Relaxed crystal structures

TmPd2Sb (Fm-3m), relaxed in PBE:
{"group": "Fm-3m", "cell": {"a": 6.768}, "sites": [["Tm", "4a", 0, 0, 0], ["Sb", "4b", 0.5, 0.5, 0.5], ["Pd", "8c", 0.25, 0.25, 0.25]]}

TmPt2Sn (P63/mmc), relaxed in PBE:
{"group": "P6_3/mmc", "cell": {"a": 4.544, "c": 9.014}, "sites": [["Tm", "2c", "1/3", "2/3", 0.25], ["Sn", "2a", 0, 0, 0], ["Pt", "4f", "1/3", "2/3", 0.59]]}

TmPd2Pb (Fm-3m), relaxed in PBE:
{"group": "Fm-3m", "cell": {"a": 6.849}, "sites": [["Tm", "4a", 0, 0, 0], ["Pb", "4b", 0.5, 0.5, 0.5], ["Pd", "8c", 0.25, 0.25, 0.25]]}

Tm2Pd4SnSb (R-3m), relaxed in PBE:
{"group": "R-3m", "cell": {"a": 4.773, "c": 23.453}, "sites": [["Sn", "3a", 0, 0, 0], ["Sb", "3b", 0, 0, 0.5], ["Tm", "6c", 0, 0, 0.2494], ["Pd", "6c", 0, 0, 0.1225], ["Pd", "6c", 0, 0, 0.372]]}

TmPt2Sn (Fm-3m), relaxed in PBE:
{"group": "Fm-3m", "cell": {"a": 6.772}, "sites": [["Tm", "4a", 0, 0, 0], ["Sn", "4b", 0.5, 0.5, 0.5], ["Pt", "8c", 0.25, 0.25, 0.25]]}

TmPt2In (Fm-3m), relaxed in PBE:
{"group": "Fm-3m", "cell": {"a": 6.753}, "sites": [["Tm", "4a", 0, 0, 0], ["In", "4b", 0.5, 0.5, 0.5], ["Pt", "8c", 0.25, 0.25, 0.25]]}

TmPt2Cd (Fm-3m), relaxed in PBE:
{"group": "Fm-3m", "cell": {"a": 6.729}, "sites": [["Tm", "4a", 0, 0, 0], ["Cd", "4b", 0.5, 0.5, 0.5], ["Pt", "8c", 0.25, 0.25, 0.25]]}

TmMgPt2 (Fm-3m), relaxed in PBE:
{"group": "Fm-3m", "cell": {"a": 6.668}, "sites": [["Tm", "4a", 0, 0, 0], ["Mg", "4b", 0.5, 0.5, 0.5], ["Pt", "8c", 0.25, 0.25, 0.25]]}

Tm2Pt4CdIn (P4/mmm), relaxed in PBE:
{"group": "P4/mmm", "cell": {"a": 4.765, "c": 6.747}, "sites": [["In", "1a", 0, 0, 0], ["Cd", "1d", 0.5, 0.5, 0.5], ["Tm", "1c", 0.5, 0.5, 0], ["Tm", "1b", 0, 0, 0.5], ["Pt", "4i", 0, 0.5, 0.2476]]}

Tm2Pd3PtSn2 (R3m), relaxed in PBE:
{"group": "R3m", "cell": {"a": 4.755, "c": 23.557}, "sites": [["Sn", "3a", 0, 0, 0], ["Sn", "3a", 0, 0, 0.4995], ["Tm", "3a", 0, 0, 0.2488], ["Tm", "3a", 0, 0, 0.7504], ["Pt", "3a", 0, 0, 0.1263], ["Pd", "3a", 0, 0, 0.3701], ["Pd", "3a", 0, 0, 0.6256], ["Pd", "3a", 0, 0, 0.8766]]}
